Relaxed crystal structures

Zn3(BO3)2 (P-1), relaxed in r2SCAN:
{"group": "P-1", "cell": {"a": 6.292, "b": 8.233, "c": 10.017, "alpha": 89.84, "beta": 89.76, "gamma": 73.28}, "sites": [["Zn", "2i", 0.015, 0.2884, 0.0815], ["Zn", "2i", 0.1083, 0.0664, 0.3434], ["Zn", "2i", 0.2226, 0.1053, 0.8234], ["Zn", "2i", 0.2498, 0.4006, 0.4239], ["Zn", "2i", 0.439, 0.7171, 0.3218], ["Zn", "2i", 0.4807, 0.7221, 0.8396], ["B", "2i", 0.1571, 0.577, 0.174], ["B", "2i", 0.183, 0.5867, 0.6752], ["B", "2i", 0.3354, 0.9324, 0.087], ["B", "2i", 0.3391, 0.9006, 0.5836], ["O", "2i", 0.0032, 0.3081, 0.3843], ["O", "2i", 0.0256, 0.7162, 0.1085], ["O", "2i", 0.1691, 0.0087, 0.6558], ["O", "2i", 0.1812, 0.063, 0.1504], ["O", "2i", 0.2199, 0.5932, 0.3033], ["O", "2i", 0.2287, 0.4225, 0.1106], ["O", "2i", 0.2401, 0.6161, 0.8035], ["O", "2i", 0.3054, 0.448, 0.6054], ["O", "2i", 0.3272, 0.9137, 0.9506], ["O", "2i", 0.3296, 0.9042, 0.4465], ["O", "2i", 0.4903, 0.2135, 0.3511], ["O", "2i", 0.4979, 0.1787, 0.8403]]}

Hg3(BO3)2 (R-3c), relaxed in r2SCAN:
{"group": "R-3c", "cell": {"a": 8.953, "c": 13.281}, "sites": [["Hg", "18e", 0.3577, 0, 0.25], ["B", "12c", 0, 0, 0.1109], ["O", "36f", 0.1767, 0.0761, 0.1108]]}

Zn3(BO3)2 (R3c), relaxed in r2SCAN:
{"group": "R3c", "cell": {"a": 8.136, "c": 12.041}, "sites": [["Zn", "18b", 0.3111, 0.01, 0.25], ["B", "6a", 0, 0, 0.3707], ["B", "6a", 0, 0, 0.1246], ["O", "18b", 0.1951, 0.0916, 0.3703], ["O", "18b", 0.1945, 0.0818, 0.1261]]}

Zn3(BO3)2 (P-1), relaxed in r2SCAN:
{"group": "P-1", "cell": {"a": 5.616, "b": 5.782, "c": 7.059, "alpha": 75.3, "beta": 81.44, "gamma": 84}, "sites": [["Zn", "2i", 0.1155, 0.2412, 0.497], ["Zn", "2i", 0.2286, 0.064, 0.0607], ["Zn", "2i", 0.3785, 0.5475, 0.7973], ["B", "2i", 0.1203, 0.5676, 0.1348], ["B", "2i", 0.4155, 0.8329, 0.3753], ["O", "2i", 0.041, 0.4816, 0.6948], ["O", "2i", 0.1091, 0.7774, 0.9904], ["O", "2i", 0.1806, 0.9373, 0.3766], ["O", "2i", 0.2993, 0.3972, 0.0971], ["O", "2i", 0.467, 0.1768, 0.8081], ["O", "2i", 0.4774, 0.2629, 0.4578]]}
